Relaxed point defects in CdZn2Sn3N6 (C2)

Each is one defect in a periodic cell, named by the atoms that it adds and removes. Nearby atoms may have rearranged, and its site needn't be the most stable one. Unless it was free, the lattice is the bulk crystal's, which may come from another functional.

N in place of one Zn atom (Cd8N49Sn24Zn15, charge -1), loosely relaxed in r2SCAN+rVV10:
96
Lattice="0 -9.6645 0 10.7693 0 0.0374 4.2505 0 12.9524" pbc="T T T"
N 5.408 -8.455 0.041
N 5.39 -3.618 0.044
Sn 9.186 -7.276 0.538
Sn 3.792 -4.842 0.543
Sn 3.798 -0.015 0.521
Sn 9.182 -2.412 0.57
N 2.1 -8.591 0.965
N 7.495 -6.191 1.004
N 2.097 -3.744 0.966
N 7.484 -1.332 1.019
Zn 11.274 -4.851 1.638
Zn 11.277 -0.02 1.641
Zn 5.89 -7.276 1.658
Zn 5.887 -2.435 1.667
N 4.393 -1.119 2.137
N 9.775 -8.391 2.173
N 4.394 -5.976 2.155
N 9.792 -3.543 2.179
Cd 2.642 -7.268 2.704
Cd 8.077 -4.882 2.738
Cd 2.65 -2.414 2.701
Cd 8.024 -0.016 2.747
N 6.291 -8.386 3.339
N 11.656 -5.966 3.312
N 6.359 -3.587 3.283
N 11.676 -1.109 3.324
Sn 4.798 -4.825 3.824
Sn 10.174 -7.286 3.871
Sn 10.169 -2.417 3.862
Sn 4.793 -0.056 3.891
N 3.18 -8.548 4.446
N 3.142 -3.759 4.413
N 8.587 -6.142 4.532
N 8.555 -1.297 4.503
Sn 6.9 -7.244 4.924
Sn 12.256 -4.858 4.945
Sn 6.89 -2.458 4.952
Sn 12.314 -0.032 4.966
N 5.181 -1.451 5.284
N 5.311 -6.042 5.428
N 10.708 -8.482 5.482
N 10.68 -3.62 5.46
Zn 3.683 -7.22 5.921
Zn 3.664 -2.498 5.946
Zn 9.106 -4.813 6.025
Zn 9.205 -0.099 5.998
N 7.607 -8.459 6.535
N 12.831 -6.063 6.508
N 7.494 -3.678 6.529
N 12.842 -1.299 6.52
N 6.452 -9.256 6.865
Zn 5.881 -4.864 7.003
Zn 11.297 -7.284 7.075
Zn 11.218 -2.441 7.056
N 4.3 -3.657 7.507
N 4.01 -8.215 7.551
N 9.717 -6.023 7.577
N 9.584 -1.275 7.6
Sn 2.705 -4.85 8.041
N 6.402 -0.154 7.959
Sn 2.742 -0.024 8
Sn 8.153 -7.214 8.18
Sn 7.906 -2.425 8.174
N 11.787 -8.62 8.532
N 6.434 -6.146 8.511
N 11.835 -3.68 8.541
Sn 5.019 -2.39 9.004
Sn 4.78 -7.248 9.12
Sn 10.24 -4.803 9.179
Sn 10.194 -0.06 9.169
N 3.457 -1.128 9.602
N 3.304 -5.904 9.708
N 8.711 -3.56 9.728
N 8.779 -8.338 9.769
Cd 7.012 -9.622 10.247
Cd 12.364 -7.284 10.229
Cd 6.953 -4.846 10.284
Cd 12.484 -2.403 10.26
N 5.242 -8.371 10.797
N 10.657 -5.946 10.849
N 5.21 -3.532 10.785
N 10.66 -1.172 10.843
Zn 3.733 -4.81 11.334
Zn 3.768 -0.029 11.299
Zn 9.189 -7.233 11.417
Zn 9.161 -2.451 11.371
N 7.534 -1.326 11.936
N 12.934 -8.601 11.982
N 7.548 -6.175 11.997
N 12.918 -3.726 12.026
Sn 5.845 -7.258 12.423
Sn 5.837 -2.431 12.396
Sn 11.243 -4.832 12.475
Sn 11.24 -0.023 12.451
N 4.252 -6.033 12.944
N 4.257 -1.196 12.943

N in place of one Zn atom (Cd8N49Sn24Zn15, charge +2, atomic moments summing to 0.7 μB), loosely relaxed in r2SCAN+rVV10:
96
Lattice="0 -9.6645 0 10.7693 0 0.0374 4.2505 0 12.9524" pbc="T T T"
N 5.394 -8.426 0.032
Sn 9.179 -7.234 0.542
Sn 3.81 -4.822 0.538
Sn 3.821 -9.654 0.584
Sn 9.186 -2.396 0.551
N 2.127 -8.567 1.005
N 7.484 -6.143 0.987
N 2.118 -3.727 0.98
N 7.497 -1.308 0.994
Zn 11.288 -9.647 1.643
Zn 5.91 -7.243 1.64
Zn 11.294 -4.83 1.639
Zn 5.915 -2.391 1.622
N 9.799 -8.358 2.15
N 4.432 -5.93 2.165
N 9.811 -3.527 2.154
N 4.449 -1.1 2.234
Cd 8.066 -9.657 2.717
Cd 2.696 -7.242 2.72
Cd 8.064 -4.823 2.692
Cd 2.696 -2.417 2.705
N 6.344 -8.354 3.337
N 11.729 -5.94 3.296
N 6.318 -3.461 3.313
N 11.758 -1.084 3.297
Sn 10.206 -7.237 3.827
Sn 4.847 -4.815 3.842
Sn 10.279 -2.414 3.817
Sn 4.835 -9.607 3.9
N 8.608 -6.091 4.434
N 3.231 -8.525 4.514
N 3.218 -3.705 4.463
N 8.689 -1.273 4.455
Sn 12.318 -9.652 4.938
Sn 12.316 -4.858 4.934
Sn 7.148 -2.514 4.905
Sn 6.975 -7.25 4.972
N 10.744 -8.428 5.434
N 5.359 -6.02 5.43
N 10.744 -3.618 5.442
N 5.683 -1.133 5.672
Zn 3.751 -7.158 5.917
Zn 9.132 -9.613 5.951
Zn 9.201 -4.897 5.954
Zn 3.486 -2.595 6.064
N 7.586 -8.469 6.48
N 12.875 -6.092 6.508
N 7.555 -3.776 6.472
N 12.881 -1.243 6.504
N 5.386 -1.001 6.942
Zn 11.255 -7.252 7.025
Zn 5.877 -4.857 7.015
Zn 11.263 -2.424 7.015
N 9.697 -1.177 7.507
N 4.044 -8.184 7.59
N 9.702 -6.025 7.567
N 4.255 -3.672 7.557
Sn 8.134 -2.433 7.918
N 6.18 -1.377 7.937
Sn 8.088 -7.254 8.024
Sn 2.669 -0.01 8.031
Sn 13.412 -4.892 8.104
N 11.792 -8.53 8.517
N 6.446 -6.09 8.521
N 11.801 -3.679 8.528
Sn 10.171 -4.79 9.147
Sn 10.195 -0.001 9.145
Sn 4.851 -7.168 9.211
Sn 4.695 -2.457 9.164
N 8.65 -3.428 9.643
N 8.688 -8.357 9.671
N 3.3 -5.915 9.719
N 3.306 -1.061 9.67
Cd 7.009 -9.585 10.339
Cd 12.316 -7.239 10.274
Cd 7.006 -4.818 10.273
Cd 12.328 -2.403 10.292
N 5.238 -8.369 10.827
N 10.58 -5.913 10.823
N 5.266 -3.498 10.811
N 10.603 -1.102 10.833
Zn 3.727 -9.64 11.356
Zn 9.133 -7.246 11.366
Zn 3.745 -4.812 11.375
Zn 9.123 -2.395 11.358
N 12.911 -8.547 11.988
N 7.542 -6.148 11.989
N 12.925 -3.72 11.999
N 7.536 -1.296 11.991
Sn 11.234 -9.65 12.448
Sn 11.228 -4.811 12.444
Sn 5.861 -7.24 12.467
Sn 5.847 -2.388 12.457
N 4.265 -6.011 12.946
N 4.254 -1.163 12.944
N 9.639 -3.575 12.967

N in place of one Sn atom (Cd8N49Sn23Zn16, charge +1), loosely relaxed in r2SCAN+rVV10:
96
Lattice="0 -9.6645 0 10.7693 0 0.0374 4.2505 0 12.9524" pbc="T T T"
N 5.398 -8.426 0.021
N 0.006 -6.005 0.016
Sn 3.786 -9.652 0.489
Sn 3.817 -4.799 0.544
Sn 9.182 -7.239 0.591
Sn 9.186 -2.411 0.553
N 2.058 -8.556 0.841
N 7.487 -6.146 1.005
N 2.109 -3.717 0.961
N 7.5 -1.317 1.001
Zn 11.267 -9.655 1.64
Zn 5.894 -7.249 1.647
Zn 5.893 -2.406 1.628
Zn 11.292 -4.804 1.681
N 4.39 -5.952 2.148
N 4.383 -1.11 2.115
N 9.781 -8.373 2.191
N 9.791 -3.518 2.179
Cd 2.622 -7.256 2.651
Cd 8.04 -4.826 2.739
Cd 2.644 -2.405 2.723
Cd 8.035 -0.017 2.765
N 6.301 -8.357 3.318
N 11.684 -5.936 3.33
N 6.298 -3.525 3.296
N 11.672 -1.095 3.32
Sn 4.791 -4.834 3.841
Sn 4.782 -0.004 3.83
Sn 10.18 -7.249 3.875
Sn 10.183 -2.417 3.889
N 3.161 -8.526 4.391
N 8.565 -6.124 4.487
N 3.179 -3.71 4.473
N 8.566 -1.304 4.533
Sn 6.91 -7.263 4.956
Sn 12.298 -4.854 4.978
Sn 6.901 -2.451 4.955
Sn 12.302 -0.008 4.967
N 5.309 -1.229 5.42
N 10.689 -8.46 5.476
N 5.318 -6.03 5.458
N 10.69 -3.646 5.497
Zn 3.698 -2.39 5.947
Zn 9.109 -9.663 6.016
Zn 3.747 -7.301 5.97
Zn 9.088 -4.864 5.997
N 7.467 -8.5 6.537
N 12.86 -6.145 6.523
N 7.462 -3.717 6.541
N 12.859 -1.26 6.532
Zn 5.807 -9.65 7.011
Zn 5.801 -4.824 7.004
Zn 11.199 -7.271 7.051
Zn 11.315 -2.457 7.059
N 4.306 -8.477 7.408
N 4.286 -3.599 7.522
N 9.528 -6.075 7.6
N 9.709 -1.22 7.569
Sn 2.756 -9.586 7.995
Sn 2.831 -4.959 8.005
Sn 8.092 -2.419 8.053
Sn 7.92 -7.305 8.152
N 11.817 -8.5 8.548
N 11.917 -3.835 8.545
N 6.427 -1.282 8.497
N 6.004 -6.259 8.76
Sn 10.24 -4.89 9.147
Sn 4.81 -2.389 9.115
Sn 10.209 -9.638 9.158
N 5.003 -6.809 9.522
N 3.793 -6.148 9.621
N 3.316 -1.073 9.646
N 8.67 -8.362 9.735
N 8.752 -3.538 9.666
Cd 6.837 -9.569 10.193
Cd 12.359 -2.424 10.233
Cd 12.538 -7.262 10.252
Cd 7.016 -4.747 10.281
N 5.217 -7.834 10.406
N 10.732 -5.999 10.816
N 5.231 -3.523 10.795
N 10.636 -1.106 10.829
Zn 9.133 -2.388 11.331
Zn 14.384 -0.056 11.345
Zn 9.186 -7.243 11.363
Zn 3.809 -4.795 11.422
N 7.501 -1.261 11.889
N 12.941 -8.547 12.022
N 7.589 -6.106 11.951
N 12.947 -3.742 11.977
Sn 5.865 -7.141 12.365
Sn 11.25 -4.831 12.441
Sn 5.854 -2.387 12.417
Sn 11.238 -9.655 12.456
N 9.656 -3.582 12.94
N 4.254 -1.157 12.911

N in place of one Sn atom (Cd8N49Sn23Zn16, charge +2, atomic moments summing to 0.7 μB), loosely relaxed in r2SCAN+rVV10:
96
Lattice="0 -9.6645 0 10.7693 0 0.0374 4.2505 0 12.9524" pbc="T T T"
N 5.396 -8.422 0.027
N 0.005 -6.009 0.01
Sn 3.787 -9.651 0.492
Sn 3.818 -4.802 0.547
Sn 9.179 -7.239 0.593
Sn 9.178 -2.415 0.564
N 2.057 -8.559 0.846
N 7.488 -6.144 1.005
N 2.108 -3.725 0.964
N 7.496 -1.317 1.009
Zn 11.259 -9.655 1.638
Zn 5.898 -7.246 1.648
Zn 5.894 -2.408 1.631
Zn 11.291 -4.807 1.683
N 4.379 -1.112 2.116
N 9.782 -8.37 2.192
N 4.39 -5.957 2.152
N 9.79 -3.524 2.184
Cd 2.623 -7.259 2.654
Cd 8.038 -4.827 2.739
Cd 2.643 -2.41 2.72
Cd 8.04 -0.014 2.765
N 6.306 -8.354 3.318
N 11.689 -5.94 3.333
N 6.298 -3.522 3.3
N 11.671 -1.099 3.313
Sn 4.793 -4.831 3.837
Sn 4.794 -0.007 3.817
Sn 10.178 -7.244 3.874
Sn 10.179 -2.416 3.888
N 3.17 -8.54 4.412
N 8.567 -6.117 4.491
N 3.18 -3.711 4.473
N 8.566 -1.298 4.537
Sn 6.914 -7.256 4.951
Sn 12.296 -4.849 4.974
Sn 6.908 -2.453 4.953
Sn 12.286 -0.008 4.951
N 5.309 -1.225 5.421
N 10.689 -8.453 5.478
N 5.317 -6.03 5.461
N 10.692 -3.641 5.497
Zn 3.715 -7.25 5.91
Zn 3.702 -2.398 5.939
Zn 9.11 -9.655 6.015
Zn 9.091 -4.857 5.997
N 7.465 -8.487 6.543
N 12.865 -6.134 6.531
N 7.464 -3.712 6.544
N 12.855 -1.266 6.516
Zn 11.198 -7.259 7.047
Zn 5.804 -4.816 7.004
Zn 5.874 -0.038 6.994
Zn 11.296 -2.457 7.058
N 4.257 -8.596 7.246
N 4.291 -3.587 7.521
N 9.541 -6.064 7.598
N 9.71 -1.205 7.572
Sn 2.667 -9.658 8.019
Sn 2.826 -4.93 8.005
Sn 8.101 -2.418 8.053
Sn 7.942 -7.293 8.152
N 11.915 -3.817 8.547
N 6.435 -1.276 8.511
N 11.814 -8.485 8.553
N 6.001 -6.26 8.731
Sn 4.824 -2.397 9.121
Sn 10.203 -9.635 9.17
Sn 10.244 -4.881 9.151
N 5.02 -6.779 9.534
N 3.791 -6.158 9.595
N 3.333 -1.07 9.649
N 8.677 -8.348 9.74
N 8.755 -3.531 9.668
Cd 6.861 -9.569 10.21
Cd 12.354 -2.425 10.248
Cd 12.533 -7.255 10.271
Cd 7.029 -4.741 10.29
N 5.234 -7.814 10.395
N 10.733 -5.992 10.817
N 5.232 -3.533 10.796
N 10.639 -1.103 10.835
Zn 9.137 -2.388 11.339
Zn 9.192 -7.235 11.372
Zn 3.803 -4.79 11.434
Zn 14.357 -0.091 11.377
N 7.502 -1.264 11.896
N 12.939 -8.551 12.026
N 7.585 -6.108 11.951
N 12.946 -3.738 11.98
Sn 5.865 -7.142 12.375
Sn 11.25 -4.828 12.446
Sn 5.857 -2.395 12.422
Sn 11.233 -9.653 12.467
N 9.655 -3.584 12.944
N 4.254 -1.172 12.922

Cd in place of one N atom (Cd9N47Sn24Zn16, charge +1), loosely relaxed in r2SCAN+rVV10:
96
Lattice="0 -9.6645 0 10.7693 0 0.0374 4.2505 0 12.9524" pbc="T T T"
N 5.382 -8.436 0.036
N 5.389 -3.618 0.039
N 10.766 -6.015 0.055
N 10.772 -1.174 0.051
Sn 3.789 -9.66 0.53
Sn 3.782 -4.827 0.535
Sn 9.176 -2.403 0.547
Sn 9.175 -7.242 0.564
N 2.109 -8.566 1.005
N 7.488 -6.157 1.037
N 2.096 -3.738 0.994
N 7.491 -1.307 1.002
Zn 11.279 -9.655 1.648
Zn 5.887 -7.239 1.618
Zn 11.272 -4.83 1.648
Zn 5.906 -2.398 1.592
N 9.805 -8.353 2.182
N 4.402 -5.942 2.162
N 9.802 -3.507 2.172
N 4.402 -1.125 2.151
Cd 8.066 -9.649 2.709
Cd 2.655 -7.24 2.687
Cd 8.085 -4.823 2.723
Cd 2.638 -2.396 2.691
N 6.326 -8.335 3.292
N 11.716 -5.924 3.334
N 6.355 -3.47 3.277
N 11.714 -1.066 3.328
Sn 4.83 -4.738 3.767
Sn 10.19 -2.365 3.833
Sn 4.866 -0.014 3.79
Sn 10.214 -7.243 3.861
N 8.603 -6.112 4.485
N 3.208 -3.667 4.459
N 8.59 -1.242 4.491
N 3.279 -8.551 4.579
Sn 6.945 -7.225 4.899
Sn 12.252 -4.727 4.924
Sn 6.985 -2.449 4.928
Sn 12.32 -0.032 4.994
N 5.345 -5.972 5.395
N 10.632 -3.596 5.439
N 10.746 -8.442 5.47
Zn 3.524 -6.756 5.458
N 5.37 -1.171 5.477
Zn 9.124 -4.859 5.989
Zn 3.733 -2.415 5.974
Zn 9.21 -0.01 5.979
N 7.554 -8.454 6.484
N 12.814 -6.007 6.49
N 7.512 -3.695 6.496
N 12.785 -1.398 6.478
Cd 4.441 -8.647 6.808
Zn 11.264 -7.261 7.048
Zn 5.879 -4.802 7.023
Zn 11.176 -2.472 7.044
Zn 6.524 -0.36 6.97
N 4.292 -3.605 7.528
N 9.701 -6.039 7.557
N 9.63 -1.215 7.577
Sn 2.691 -4.813 8.047
Sn 8.081 -7.203 8.087
Sn 8.134 -2.549 8.114
Sn 13.247 -0.203 8.139
N 6.48 -6.005 8.529
N 11.789 -3.709 8.536
N 11.715 -8.563 8.556
N 6.485 -1.383 8.592
Sn 4.873 -7.175 9.14
Sn 10.235 -4.888 9.197
Sn 4.79 -2.433 9.162
Sn 10.108 -0.006 9.201
N 8.633 -8.334 9.709
N 3.318 -5.91 9.672
N 3.26 -1.168 9.743
N 8.757 -3.567 9.755
Cd 6.929 -9.656 10.306
Cd 12.388 -7.273 10.274
Cd 6.982 -4.811 10.33
Cd 12.28 -2.47 10.334
N 5.202 -8.337 10.824
N 5.22 -3.537 10.838
N 10.634 -5.999 10.871
N 10.585 -1.112 10.861
Zn 3.737 -9.661 11.358
Zn 9.12 -7.26 11.383
Zn 3.74 -4.838 11.369
Zn 9.129 -2.427 11.403
N 12.921 -8.564 12.018
N 7.533 -6.168 12.01
N 12.913 -3.759 12.032
N 7.529 -1.329 11.998
Sn 5.833 -7.242 12.448
Sn 5.833 -2.41 12.45
Sn 11.232 -9.647 12.457
Sn 11.228 -4.854 12.477

Cd in place of one N atom (Cd9N47Sn24Zn16, charge +3), loosely relaxed in r2SCAN+rVV10:
96
Lattice="0 -9.6645 0 10.7693 0 0.0374 4.2505 0 12.9524" pbc="T T T"
N 5.383 -8.435 0.026
N 10.766 -6.025 0.046
N 5.388 -3.615 0.037
N 0.015 -1.191 0.024
Sn 3.789 -9.662 0.515
Sn 3.781 -4.83 0.525
Sn 9.175 -7.247 0.573
Sn 9.183 -2.412 0.56
N 2.11 -8.572 0.998
N 7.49 -6.157 1.038
N 2.096 -3.746 0.988
N 7.495 -1.317 1.001
Zn 5.888 -7.236 1.61
Zn 11.274 -4.835 1.644
Zn 5.905 -2.399 1.592
Zn 11.284 -9.659 1.653
N 4.395 -1.128 2.137
N 9.81 -8.36 2.186
N 4.401 -5.942 2.158
N 9.807 -3.516 2.184
Cd 8.072 -9.656 2.706
Cd 2.656 -7.233 2.674
Cd 8.074 -4.814 2.72
Cd 2.638 -2.402 2.68
N 6.336 -8.333 3.278
N 11.721 -5.927 3.333
N 6.344 -3.46 3.286
N 11.72 -1.071 3.342
Sn 4.824 -4.735 3.761
Sn 10.185 -2.364 3.837
Sn 4.88 -0.014 3.758
Sn 10.207 -7.233 3.852
N 8.61 -6.092 4.483
N 3.209 -3.655 4.466
N 8.585 -1.241 4.502
N 3.299 -8.557 4.603
Sn 6.952 -7.214 4.878
Sn 12.261 -4.732 4.915
Sn 6.978 -2.446 4.936
Sn 12.312 0.001 4.977
N 5.348 -5.975 5.383
N 10.75 -8.421 5.473
Zn 3.553 -6.761 5.496
N 10.669 -3.566 5.456
N 5.367 -1.136 5.484
Zn 9.215 -9.652 5.968
Zn 9.136 -4.837 5.981
Zn 3.755 -2.421 5.972
N 7.57 -8.436 6.463
N 12.822 -6.006 6.489
N 7.506 -3.697 6.502
N 12.881 -1.274 6.538
Cd 4.373 -8.819 6.726
Zn 11.253 -7.223 7.036
Zn 5.871 -4.814 7.006
Zn 11.202 -2.445 7.049
Zn 6.57 -0.327 6.974
N 4.295 -3.606 7.523
N 9.686 -6.017 7.56
N 9.648 -1.199 7.57
Sn 2.687 -4.806 8.039
Sn 8.079 -7.201 8.072
Sn 8.15 -2.543 8.104
Sn 13.131 -0.229 8.303
N 6.382 -6.112 8.483
N 11.8 -3.684 8.54
N 11.692 -8.51 8.574
N 6.501 -1.37 8.576
Sn 4.832 -2.451 9.149
Sn 10.071 -9.659 9.212
Sn 4.792 -7.244 9.153
Sn 10.237 -4.87 9.197
N 3.295 -5.931 9.65
N 8.619 -8.313 9.709
N 8.727 -3.584 9.746
N 3.323 -1.161 9.764
Cd 12.362 -7.248 10.326
Cd 6.957 -4.859 10.282
Cd 6.935 -0.001 10.308
Cd 12.292 -2.485 10.365
N 5.197 -8.365 10.821
N 5.226 -3.551 10.825
N 10.596 -1.113 10.848
N 10.623 -5.975 10.874
Zn 9.121 -7.247 11.389
Zn 3.747 -4.849 11.363
Zn 9.129 -2.438 11.394
Zn 3.744 0 11.41
N 12.922 -8.572 12.022
N 7.525 -6.166 11.993
N 12.927 -3.767 12.037
N 7.534 -1.337 11.987
Sn 5.835 -7.245 12.446
Sn 5.843 -2.423 12.442
Sn 11.229 -9.654 12.463
Sn 11.229 -4.847 12.489

Cd in place of one N atom (Cd9N47Sn24Zn16, charge -1), loosely relaxed in r2SCAN+rVV10:
96
Lattice="0 -9.6645 0 10.7693 0 0.0374 4.2505 0 12.9524" pbc="T T T"
N 0.003 -1.182 0.008
N 10.75 -6.023 0.05
Sn 3.733 -4.724 0.507
Sn 9.229 -2.496 0.511
Sn 9.136 -7.241 0.589
Sn 3.795 -0.021 0.567
N 7.486 -6.001 0.887
N 2.143 -8.556 0.989
Zn 5.683 -6.828 0.981
N 2.042 -3.699 1.002
N 7.533 -1.425 0.992
Zn 0.611 -0.022 1.597
Zn 11.275 -4.874 1.668
Zn 5.884 -2.402 1.669
N 4.356 -5.904 2.114
N 9.988 -8.291 2.158
N 9.781 -3.584 2.181
N 4.39 -1.113 2.219
Cd 6.632 -8.44 2.527
Cd 8.647 -0.307 2.631
Cd 2.647 -7.262 2.741
Cd 8.006 -4.859 2.748
Cd 2.642 -2.409 2.747
N 6.299 -3.521 3.319
N 11.636 -1.132 3.347
N 11.703 -5.925 3.364
Sn 4.807 -4.837 3.845
Sn 10.175 -7.213 3.901
Sn 10.215 -2.537 3.904
Sn 4.728 -9.662 4.015
N 3.073 -8.535 4.534
N 8.567 -6.087 4.534
N 3.191 -3.721 4.475
N 8.613 -1.362 4.545
Sn 6.901 -7.301 4.979
Sn 12.329 -4.871 5.005
Sn 6.896 -2.438 4.962
Sn 12.216 -0.03 4.998
N 10.644 -8.451 5.499
N 5.306 -6.032 5.467
N 10.734 -3.662 5.532
N 5.277 -1.292 5.549
Zn 3.717 -7.251 5.985
Zn 9.105 -4.827 6.019
Zn 3.689 -2.47 6.002
Zn 9.098 -0.021 6.019
N 7.493 -8.536 6.546
N 7.494 -3.676 6.524
N 12.864 -1.272 6.538
N 12.88 -6.109 6.567
Zn 5.875 -4.826 7.03
Zn 11.255 -7.26 7.054
Zn 11.263 -2.42 7.072
Zn 5.88 -0.026 7.054
N 4.302 -8.455 7.538
N 9.674 -6.037 7.557
N 4.28 -3.644 7.564
N 9.684 -1.206 7.583
Sn 2.695 -9.659 8.03
Sn 8.079 -7.254 8.053
Sn 2.691 -4.857 8.079
Sn 8.075 -2.413 8.07
N 11.81 -8.527 8.544
N 6.423 -6.116 8.507
N 11.814 -3.7 8.547
N 6.427 -1.285 8.55
Sn 4.829 -7.26 9.143
Sn 10.193 -4.815 9.137
Sn 4.811 -2.411 9.141
Sn 10.21 -9.657 9.182
N 8.694 -8.351 9.672
N 3.319 -5.967 9.687
N 8.7 -3.506 9.696
N 3.338 -1.065 9.667
Cd 6.971 -4.826 10.244
Cd 12.362 -2.345 10.237
Cd 6.979 -9.654 10.285
Cd 12.339 -7.247 10.308
N 5.241 -8.357 10.837
N 10.597 -5.916 10.826
N 5.237 -3.531 10.815
N 10.626 -1.093 10.876
Zn 9.079 -7.211 11.264
Zn 3.786 -4.872 11.33
Zn 9.125 -2.379 11.343
Zn 3.745 -9.647 11.352
N 12.989 -3.71 11.89
N 12.924 -8.562 12.023
N 7.526 -6.121 12.001
N 7.534 -1.319 11.999
Sn 11.249 -4.677 12.341
Sn 5.839 -2.397 12.418
Sn 11.258 -9.663 12.52
Sn 5.839 -7.235 12.457
N 9.574 -8.45 12.847
N 9.62 -3.543 12.968

Cd in place of one N atom (Cd9N47Sn24Zn16, charge +2, atomic moments summing to 0.7 μB), relaxed in r2SCAN+rVV10:
96
Lattice="0 -9.6645 0 10.7693 0 0.0374 4.2505 0 12.9524" pbc="T T T"
N 5.382 -8.434 0.032
N 10.765 -6.019 0.049
N 5.388 -3.617 0.04
N 0.008 -1.181 0.019
Sn 3.788 -9.659 0.521
Sn 3.78 -4.829 0.53
Sn 9.174 -7.243 0.569
Sn 9.181 -2.408 0.553
N 2.109 -8.566 1
N 7.489 -6.155 1.04
N 2.095 -3.741 0.99
N 7.494 -1.312 1.001
Zn 5.888 -7.236 1.615
Zn 11.273 -4.834 1.645
Zn 5.907 -2.398 1.592
Zn 11.282 -9.656 1.651
N 4.398 -1.126 2.141
N 9.808 -8.355 2.185
N 4.402 -5.941 2.161
N 9.805 -3.512 2.178
Cd 8.071 -9.653 2.707
Cd 2.659 -7.238 2.685
Cd 8.078 -4.814 2.724
Cd 2.638 -2.399 2.685
N 6.335 -8.332 3.286
N 11.721 -5.926 3.332
N 6.349 -3.458 3.286
N 11.717 -1.069 3.334
Sn 4.83 -4.735 3.764
Sn 10.187 -2.365 3.836
Sn 4.875 -0.013 3.769
Sn 10.214 -7.238 3.858
N 8.608 -6.102 4.481
N 3.209 -3.662 4.462
N 8.588 -1.24 4.498
N 3.293 -8.555 4.595
Sn 6.951 -7.218 4.892
Sn 12.259 -4.735 4.922
Sn 6.978 -2.44 4.937
Sn 12.317 -0.018 4.987
N 5.353 -5.966 5.388
N 10.65 -3.586 5.444
N 10.753 -8.431 5.472
Zn 3.556 -6.762 5.502
N 5.366 -1.14 5.488
Zn 9.219 -9.661 5.973
Zn 9.129 -4.85 5.985
Zn 3.738 -2.417 5.974
N 7.578 -8.439 6.471
N 12.822 -6.009 6.492
N 7.51 -3.693 6.498
N 12.814 -1.352 6.502
Cd 4.402 -8.773 6.757
Zn 11.26 -7.243 7.045
Zn 5.876 -4.804 7.016
Zn 11.182 -2.465 7.046
Zn 6.565 -0.327 6.984
N 4.291 -3.603 7.525
N 9.696 -6.026 7.56
N 9.633 -1.209 7.575
Sn 2.691 -4.811 8.046
Sn 8.082 -7.197 8.081
Sn 8.138 -2.547 8.113
Sn 13.199 -0.205 8.209
N 6.435 -6.053 8.506
N 11.794 -3.699 8.54
N 11.697 -8.539 8.57
N 6.489 -1.377 8.585
Sn 4.834 -7.227 9.112
Sn 10.237 -4.881 9.2
Sn 4.801 -2.435 9.155
Sn 10.086 -0.001 9.207
N 8.622 -8.324 9.71
N 3.316 -5.929 9.655
N 8.74 -3.579 9.752
N 3.281 -1.163 9.758
Cd 6.926 -9.658 10.307
Cd 12.378 -7.261 10.297
Cd 6.963 -4.836 10.305
Cd 12.284 -2.477 10.35
N 5.195 -8.347 10.814
N 5.219 -3.541 10.829
N 10.63 -5.989 10.875
N 10.587 -1.113 10.856
Zn 3.74 -9.659 11.384
Zn 9.12 -7.253 11.386
Zn 3.743 -4.847 11.359
Zn 9.126 -2.434 11.399
N 12.92 -8.567 12.022
N 7.528 -6.167 12.001
N 12.92 -3.765 12.034
N 7.53 -1.332 11.992
Sn 5.831 -7.244 12.44
Sn 5.836 -2.417 12.443
Sn 11.229 -9.65 12.46
Sn 11.228 -4.85 12.484

Cd in place of one Sn atom (Cd9N48Sn23Zn16, charge -2), relaxed in r2SCAN+rVV10:
96
Lattice="0 -9.6645 0 10.7693 0 0.0374 4.2505 0 12.9524" pbc="T T T"
Sn 3.791 -4.818 0.54
Sn 3.797 -0.007 0.532
Sn 9.168 -7.246 0.576
Sn 9.181 -2.413 0.559
N 2.108 -8.572 0.974
N 7.476 -6.149 0.99
N 2.089 -3.739 0.962
N 7.491 -1.329 0.998
Zn 5.874 -7.259 1.621
Zn 5.887 -2.415 1.638
Zn 11.277 -9.659 1.654
Zn 11.28 -4.846 1.659
N 4.409 -5.922 2.148
N 4.37 -1.148 2.138
N 9.806 -8.361 2.181
N 9.796 -3.536 2.163
Cd 2.7 -7.261 2.715
Cd 2.637 -2.42 2.701
Cd 8.034 -9.637 2.761
Cd 8.031 -4.861 2.76
N 6.272 -8.41 3.159
N 11.756 -5.946 3.306
N 6.306 -3.51 3.3
N 11.686 -1.099 3.318
Sn 4.836 -9.657 3.813
Sn 10.2 -7.216 3.87
Sn 4.807 -4.835 3.869
Sn 10.195 -2.426 3.856
N 3.184 -3.667 4.448
N 3.208 -8.553 4.466
N 8.709 -6.018 4.474
N 8.598 -1.3 4.486
Cd 6.93 -7.265 4.944
Sn 12.325 -4.837 4.946
Sn 6.93 -2.424 4.937
Sn 12.319 -0.011 4.951
N 5.331 -1.205 5.438
N 10.728 -8.463 5.457
N 5.206 -5.962 5.493
N 10.751 -3.596 5.469
Zn 3.755 -7.236 5.939
Zn 3.749 -2.412 5.946
Zn 9.143 -4.821 5.97
Zn 9.134 -0.012 5.992
N 12.858 -6.097 6.516
N 7.51 -3.668 6.502
N 2.132 -1.254 6.481
N 7.568 -8.637 6.601
Zn 5.915 -9.652 6.999
Zn 11.253 -7.253 7.024
Zn 5.883 -4.846 6.985
Zn 11.3 -2.422 7.04
N 4.296 -8.454 7.525
N 4.284 -3.603 7.537
N 9.679 -6.033 7.552
N 9.72 -1.237 7.571
Sn 2.701 -9.663 8.03
Sn 8.078 -7.28 8.007
Sn 2.705 -4.848 8.015
Sn 8.085 -2.416 8.049
N 11.811 -8.529 8.529
N 6.438 -6.112 8.507
N 11.822 -3.712 8.536
N 6.419 -1.3 8.524
Sn 4.833 -7.244 9.114
Sn 10.2 -4.833 9.143
Sn 4.81 -2.415 9.137
Sn 10.196 -9.654 9.153
N 8.715 -8.327 9.696
N 3.322 -5.938 9.658
N 8.703 -3.515 9.686
N 3.313 -1.09 9.672
Cd 6.986 -9.646 10.238
Cd 6.975 -4.832 10.247
Cd 12.358 -7.246 10.279
Cd 12.356 -2.414 10.273
N 5.229 -8.356 10.81
N 10.618 -5.937 10.834
N 5.219 -3.539 10.817
N 10.62 -1.112 10.835
Zn 3.741 -9.655 11.339
Zn 9.127 -7.241 11.349
Zn 3.741 -4.846 11.339
Zn 9.13 -2.413 11.351
N 12.916 -8.563 12.012
N 7.533 -6.142 11.985
N 12.926 -3.735 11.999
N 7.529 -1.318 11.966
Sn 5.848 -7.244 12.432
Sn 5.842 -2.409 12.423
Sn 11.226 -9.662 12.462
Sn 11.231 -4.822 12.453
N 9.622 -8.438 12.932
N 4.253 -1.179 12.945
N 15.017 -6.026 12.988
N 9.636 -3.594 12.961
